Relaxed structures from a DFT study of an O vacancy holding one H in amorphous Ga-Zn oxide (Ga:Zn = 2:1)

They can include metastable forms and reference structures, such as a clean host or a free molecule. Learned potentials proposed many of the starting structures, and made any amorphous part.

A periodic cell (Ga48HO95Zn24, charge +1), relaxed in HSE06:
168
Lattice="12.7739 0 0 0 12.7739 0 0 0 12.7739" pbc="T T T"
Ga 8.974 1.67 0.092
Ga 0.88 4.548 0.131
O 7.118 4.91 0.309
Ga 4.63 11.707 0.351
Ga 9.203 11.482 0.532
O 2.817 11.57 0.49
Ga 3.601 5.549 0.554
Ga 4.238 8.543 0.756
Zn 3.409 2.907 1.016
O 10.89 7.891 1.041
Ga 1.959 10.028 1.098
O 0.084 10.052 1.097
Ga 7.124 8.885 1.151
O 9.836 0.268 1.275
O 12.668 0.859 1.253
Ga 11.566 6.207 1.323
Zn 1.679 0.128 1.436
O 7.798 10.617 1.416
O 7.865 2.404 1.454
O 2.209 4.559 1.493
Ga 6.515 3.788 1.696
Zn 8.4 5.849 1.722
O 3.106 1.264 1.752
O 12.615 3.893 1.824
O 10.151 5.127 1.931
O 5.48 12.357 1.859
O 8.299 7.757 1.993
O 5.628 8.453 2.113
O 3.056 8.96 2.304
Ga 11.263 0.709 2.376
O 5.067 2.999 2.416
O 4.259 5.902 2.394
Ga 9.871 8.477 2.503
O 10.382 10.214 2.468
O 12.738 6.493 2.685
Ga 6.858 11.572 2.739
Zn 4.674 1.102 2.821
Ga 12.326 10.657 2.834
O 1.335 11.457 2.811
Ga 11.096 3.834 2.871
O 7.038 5.13 2.929
Ga 8.493 1.725 3.086
O 10.327 2.167 3.085
Ga 1.057 4.565 3.139
Zn 3.008 7.182 3.252
Zn 5.973 6.896 3.382
O 8.142 12.699 3.47
Zn 4.006 4.313 3.594
O 11.498 12.191 3.615
Zn 4.497 9.572 3.684
O 2.279 3.315 3.911
Zn 9.67 11.463 3.892
O 10.267 7.462 4.023
Ga 12.14 7.43 4.129
O 12.671 9.259 4.069
O 6.166 10.557 4.08
O 1.936 5.91 4.193
O 7.559 2.448 4.444
O 12.099 4.24 4.367
Ga 2.076 12.172 4.364
O 4.435 7.705 4.614
H 5.113 12.182 4.573
O 5.134 0.377 4.698
Zn 7.156 4.318 4.714
O 7.311 7.639 4.772
O 3.41 10.886 4.805
Ga 2.009 1.919 5.021
O 5.197 4.435 5.174
Zn 7.32 9.527 5.233
Ga 8.903 6.933 5.277
O 9.079 10.395 5.346
Zn 6.989 0.922 5.467
O 8.708 5.113 5.625
O 0.763 11.629 5.632
O 0.28 1.821 5.841
Ga 0.249 9.845 5.793
Ga 1.28 5.933 5.888
O 12.62 7.119 5.866
Ga 12.06 3.496 6.072
O 10.293 2.673 6.419
Ga 4.292 7.277 6.359
Zn 4.134 0.603 6.533
Ga 4.906 3.313 6.541
Ga 3.237 10.381 6.543
Ga 12.665 0.178 6.559
O 3.214 2.445 6.565
O 0.932 4.347 6.638
O 8.214 0.094 6.682
O 1.731 9.34 6.736
Ga 10.167 10.838 6.745
O 10.878 12.56 6.67
O 9.454 7.746 6.843
O 11.577 9.711 6.836
O 2.628 6.679 6.934
O 5.752 1.642 6.955
Ga 9.395 4.261 7.146
Ga 9.621 1.141 7.21
O 4.201 8.979 7.232
O 11.208 4.766 7.415
Zn 11.376 7.755 7.386
O 6.885 9.688 7.377
O 3.338 11.947 7.511
O 5.615 6.899 7.68
Zn 2.14 3.508 7.946
O 5.853 3.945 7.963
Ga 8.45 8.77 7.955
Zn 7.538 11.609 8.011
Ga 1.903 8.033 8.059
O 8.403 2.621 8.25
O 9.206 10.438 8.319
O 0.428 12.672 8.331
O 8.384 5.311 8.432
Ga 5.646 8.675 8.37
Ga 6.533 5.519 8.519
Ga 6.581 2.091 8.604
O 0.161 8.15 8.659
O 0.534 2.857 8.821
Ga 12.166 4.257 8.928
Ga 2.123 12.094 8.943
O 10.234 0.93 9.063
O 6.92 0.25 9.202
O 3.086 4.413 9.439
O 10.603 7.252 9.366
O 7.734 7.835 9.357
Ga 11.771 0.011 9.578
O 2.672 7.493 9.633
O 1.965 10.408 9.618
Ga 9.021 6.5 9.73
Ga 9.502 2.467 9.771
O 0.33 5.628 9.796
Zn 0.104 9.891 9.776
O 2.66 0.757 9.926
O 11.39 11.05 9.853
O 10.773 3.732 10.015
O 5.071 9.165 10.012
O 5.549 2.372 10.116
Ga 2.191 5.801 10.221
Ga 12.235 7.206 10.167
Zn 1.215 1.979 10.366
O 6.317 5.263 10.425
Zn 9.618 10.541 10.364
Zn 4.398 0.949 10.503
Zn 4.579 3.966 10.598
O 7.606 10.7 10.637
Zn 3.085 9.123 10.679
Ga 7.043 12.459 10.932
O 12.506 0.771 11.034
O 8.321 2.647 11.218
Ga 6.38 9.479 11.227
O 9.063 5.544 11.305
O 12.441 8.604 11.307
Ga 7.66 4.347 11.398
O 5.348 12.556 11.654
Zn 10.654 4.428 11.841
O 2.127 5.687 12.031
Zn 6.251 6.509 12.027
O 8.406 0.045 12.098
O 0.873 2.92 12.069
O 7.211 8.177 12.211
O 10.127 10.298 12.287
Ga 12.244 1.803 12.52
O 12.093 5.556 12.471
O 2.69 8.965 12.53
O 4.388 4.014 12.553
O 4.537 6.976 12.611
O 10.584 2.597 12.668
Ga 11.587 9.255 12.771
O 5.334 9.992 12.76

A periodic cell (Ga48HO95Zn24, charge +1), relaxed in r2SCAN:
168
Lattice="12.7739 0 0 0 12.7739 0 0 0 12.7739" pbc="T T T"
Ga 8.985 1.673 0.087
Ga 0.883 4.509 0.166
O 7.133 4.916 0.319
Ga 4.639 11.696 0.313
O 2.801 11.597 0.41
Ga 9.15 11.487 0.494
Ga 3.614 5.529 0.63
Ga 4.201 8.531 0.721
O 10.81 7.893 0.972
O 0.022 10.007 1.026
Ga 1.914 10.034 1.014
Zn 3.46 2.846 1.133
O 9.853 0.254 1.244
O 12.675 0.805 1.182
Ga 7.081 8.93 1.17
Zn 1.702 0.17 1.327
Ga 11.543 6.239 1.261
O 7.888 2.425 1.437
O 7.746 10.663 1.401
O 2.234 4.508 1.535
Ga 6.502 3.763 1.687
Zn 8.389 5.843 1.716
O 12.643 3.873 1.822
O 5.418 12.385 1.826
O 10.151 5.125 1.876
O 3.007 1.285 1.987
O 8.234 7.748 1.997
O 5.583 8.386 2.091
Ga 11.283 0.694 2.336
O 3.021 8.973 2.274
O 4.26 5.898 2.446
O 10.314 10.192 2.418
O 5.079 2.966 2.457
Ga 9.814 8.45 2.479
O 12.732 6.52 2.613
O 1.286 11.377 2.619
Ga 12.193 10.589 2.732
Ga 11.1 3.841 2.829
Ga 6.784 11.645 2.764
O 7.038 5.104 2.927
Zn 4.594 1.044 3.014
Ga 8.523 1.762 3.072
O 10.375 2.159 3.064
Ga 1.082 4.62 3.11
Zn 3.018 7.218 3.26
Zn 6.005 6.84 3.379
O 8.137 12.738 3.434
Zn 4.098 4.29 3.625
Zn 4.657 9.454 3.636
O 11.499 12.149 3.562
Zn 9.618 11.481 3.844
O 2.319 3.397 3.964
O 10.273 7.453 3.993
O 12.671 9.283 4.049
O 6.281 10.415 3.975
Ga 12.143 7.422 4.084
O 1.861 6.014 4.187
Ga 2.03 11.403 4.198
O 12.065 4.305 4.346
O 7.671 2.522 4.452
O 5.197 0.5 4.698
Zn 7.181 4.351 4.739
O 4.447 7.648 4.655
O 7.329 7.554 4.729
O 3.493 10.636 4.811
O 5.23 4.435 5.231
Zn 7.339 9.453 5.223
Zn 6.988 0.95 5.342
Ga 8.928 6.924 5.287
O 9.097 10.359 5.276
O 0.8 11.614 5.527
Ga 1.852 2.878 5.604
O 8.74 5.115 5.66
O 0.291 1.874 5.808
Ga 0.148 9.809 5.827
Ga 1.238 6.012 5.889
O 12.562 7.157 5.86
Ga 11.912 3.542 6.03
O 10.253 2.708 6.325
Ga 4.288 7.168 6.386
O 8.284 0.143 6.543
Ga 12.716 0.203 6.47
O 0.952 4.311 6.497
Zn 4.804 12.759 6.504
Ga 4.976 3.225 6.556
Ga 3.234 10.31 6.619
O 10.926 12.595 6.571
O 1.686 9.297 6.662
Ga 10.079 10.922 6.709
O 3.212 2.721 6.821
O 9.479 7.752 6.848
O 11.513 9.787 6.903
O 5.806 1.623 7.029
O 2.598 6.604 6.989
Ga 9.651 1.17 7.131
Ga 9.35 4.268 7.209
O 6.843 9.346 7.203
H 5.784 11.561 7.199
O 11.223 4.741 7.444
Zn 11.355 7.789 7.423
O 4.057 8.857 7.361
O 3.198 11.975 7.351
O 5.546 6.812 7.754
Zn 7.321 11.787 7.817
Ga 8.434 8.785 7.934
O 5.911 3.915 7.994
Ga 1.965 8.058 8.069
O 8.47 2.721 8.228
O 9.028 10.551 8.23
Zn 2.334 3.672 8.261
O 0.427 12.695 8.254
Ga 5.629 8.609 8.372
O 8.391 5.386 8.479
Ga 6.621 2.152 8.647
Ga 6.536 5.49 8.57
O 0.189 8.158 8.625
O 0.65 2.953 8.813
Ga 2.129 12.137 8.862
O 10.274 0.964 8.973
Ga 12.195 4.277 8.97
O 7.16 0.403 9.232
O 10.652 7.213 9.349
O 7.8 7.937 9.446
O 1.96 10.437 9.54
Ga 11.763 12.765 9.496
O 3.24 4.591 9.628
O 2.67 7.572 9.691
Zn 0.092 9.907 9.711
Ga 9.535 2.46 9.755
O 0.406 5.647 9.801
Ga 9.034 6.568 9.782
O 11.343 11.033 9.752
O 2.651 0.766 9.905
O 5.082 9.181 10.001
O 10.836 3.696 10.054
O 5.581 2.388 10.192
Ga 12.281 7.214 10.151
Zn 1.203 1.964 10.348
Zn 9.541 10.603 10.265
Ga 2.238 5.923 10.363
Zn 4.377 0.998 10.489
O 6.349 5.278 10.476
Zn 3.119 9.237 10.645
O 7.589 10.734 10.648
Zn 4.675 3.985 10.753
Ga 7.041 12.499 10.904
O 12.484 0.767 10.963
O 8.366 2.67 11.207
Ga 6.414 9.465 11.206
O 9.117 5.578 11.342
O 12.452 8.634 11.266
Ga 7.719 4.372 11.416
O 5.318 12.53 11.578
Zn 10.667 4.423 11.863
O 8.382 0.072 12.098
O 0.88 2.898 12.056
Zn 6.272 6.52 12.088
O 2.115 5.722 12.152
O 7.222 8.184 12.235
O 10.082 10.33 12.207
O 12.118 5.55 12.444
Ga 12.232 1.78 12.472
O 2.67 8.972 12.472
O 4.52 6.944 12.603
O 10.603 2.606 12.698
O 4.43 3.98 12.68
Ga 11.506 9.256 12.686
O 5.32 9.967 12.748

A periodic cell (Ga48HO95Zn24, charge +1), relaxed in HSE06:
168
Lattice="12.7739 0 0 0 12.7739 0 0 0 12.7739" pbc="T T T"
Ga 8.989 1.673 0.08
Ga 0.884 4.502 0.174
O 7.135 4.906 0.312
Ga 4.638 11.693 0.316
O 2.805 11.589 0.427
Ga 9.142 11.491 0.479
Ga 3.613 5.52 0.627
Ga 4.206 8.529 0.721
O 10.815 7.883 0.971
O 0.029 9.995 1.032
Ga 1.92 10.026 1.015
Zn 3.459 2.847 1.138
O 9.858 0.248 1.229
O 12.678 0.804 1.177
Ga 7.088 8.919 1.166
Zn 1.707 0.165 1.347
Ga 11.548 6.231 1.275
O 7.898 2.419 1.431
O 7.756 10.65 1.394
O 2.236 4.502 1.536
Ga 6.52 3.756 1.683
Zn 8.397 5.832 1.713
O 12.651 3.88 1.839
O 5.434 12.379 1.817
O 10.16 5.121 1.897
O 3.018 1.279 1.989
O 8.245 7.739 1.979
O 5.59 8.382 2.083
Ga 11.285 0.683 2.321
O 3.03 8.968 2.269
O 5.092 2.964 2.436
O 4.256 5.89 2.443
O 10.328 10.167 2.432
Ga 9.819 8.434 2.475
O 12.724 6.532 2.623
O 1.288 11.365 2.626
Ga 12.197 10.576 2.734
Ga 11.109 3.834 2.839
Ga 6.794 11.632 2.752
O 7.044 5.098 2.917
Zn 4.618 1.042 2.999
O 10.384 2.15 3.044
Ga 8.537 1.743 3.057
Ga 1.095 4.61 3.114
Zn 3.027 7.205 3.263
Zn 6.009 6.84 3.374
O 8.147 12.724 3.408
O 11.501 12.141 3.542
Zn 4.116 4.277 3.621
Zn 4.653 9.451 3.638
Zn 9.625 11.467 3.836
O 2.325 3.399 3.975
O 10.274 7.455 3.997
O 6.279 10.411 3.96
Ga 12.14 7.431 4.09
O 12.683 9.287 4.063
O 1.849 6.013 4.184
Ga 2.014 11.379 4.205
O 7.693 2.509 4.431
O 12.068 4.287 4.354
O 5.198 0.509 4.701
Zn 7.2 4.333 4.724
O 4.446 7.643 4.662
O 7.34 7.559 4.715
O 3.478 10.631 4.823
O 5.252 4.402 5.22
Zn 7.338 9.457 5.218
Zn 6.988 0.961 5.338
Ga 8.927 6.923 5.286
O 9.089 10.378 5.286
O 0.796 11.618 5.533
Ga 1.849 2.887 5.611
O 8.741 5.118 5.663
O 0.296 1.879 5.826
Ga 0.147 9.815 5.839
Ga 1.232 6.012 5.883
O 12.562 7.157 5.86
Ga 11.911 3.539 6.037
O 10.253 2.71 6.336
Ga 4.277 7.191 6.395
O 8.286 0.16 6.547
Ga 12.715 0.207 6.475
O 0.952 4.317 6.498
Zn 4.799 12.772 6.504
Ga 4.979 3.225 6.56
Ga 3.233 10.314 6.63
O 10.927 12.594 6.581
O 1.68 9.316 6.686
Ga 10.073 10.925 6.715
O 3.212 2.743 6.82
O 9.466 7.759 6.841
O 11.502 9.789 6.889
O 5.806 1.629 7.034
O 2.585 6.626 6.977
Ga 9.657 1.173 7.133
Ga 9.352 4.27 7.208
O 6.834 9.335 7.202
H 5.787 11.555 7.188
O 11.225 4.728 7.449
Zn 11.342 7.8 7.414
O 4.059 8.864 7.363
O 3.203 11.972 7.366
O 5.535 6.812 7.754
Zn 7.323 11.813 7.82
Ga 8.424 8.787 7.928
O 5.907 3.921 7.994
Ga 1.941 8.056 8.07
O 8.466 2.731 8.235
O 9.023 10.545 8.23
Zn 2.338 3.693 8.261
O 0.426 12.705 8.255
Ga 5.628 8.605 8.374
O 8.384 5.389 8.468
Ga 6.619 2.158 8.648
Ga 6.532 5.492 8.565
O 0.174 8.176 8.623
O 0.662 2.978 8.83
Ga 2.127 12.147 8.867
O 10.276 0.977 8.97
Ga 12.197 4.286 8.977
O 7.148 0.41 9.244
O 10.64 7.217 9.341
O 7.797 7.93 9.433
Ga 11.759 0.001 9.493
O 3.231 4.618 9.632
O 1.951 10.463 9.563
O 2.643 7.58 9.69
Zn 0.089 9.921 9.733
Ga 9.534 2.468 9.752
O 0.392 5.667 9.808
Ga 9.028 6.565 9.771
O 11.338 11.048 9.751
O 2.654 0.77 9.907
O 10.836 3.699 10.047
O 5.086 9.179 10
Ga 12.266 7.233 10.135
O 5.565 2.393 10.176
Zn 9.542 10.598 10.268
Zn 1.201 1.964 10.351
Ga 2.223 5.934 10.376
Zn 4.383 0.989 10.491
O 6.356 5.277 10.468
Zn 3.112 9.242 10.64
Zn 4.67 3.993 10.742
O 7.586 10.735 10.664
Ga 7.038 12.496 10.909
O 12.481 0.773 10.957
O 8.371 2.676 11.203
Ga 6.404 9.473 11.212
O 9.114 5.573 11.326
O 12.431 8.635 11.265
Ga 7.72 4.373 11.41
O 5.318 12.527 11.585
Zn 10.67 4.42 11.855
O 8.375 0.077 12.099
O 0.878 2.895 12.065
Zn 6.26 6.514 12.083
O 2.106 5.721 12.16
O 7.203 8.183 12.231
O 10.089 10.332 12.214
Ga 12.235 1.774 12.47
O 12.117 5.53 12.468
O 2.679 8.977 12.473
O 4.514 6.938 12.614
O 10.605 2.594 12.681
O 4.415 3.979 12.666
Ga 11.505 9.252 12.698
O 5.315 9.969 12.749
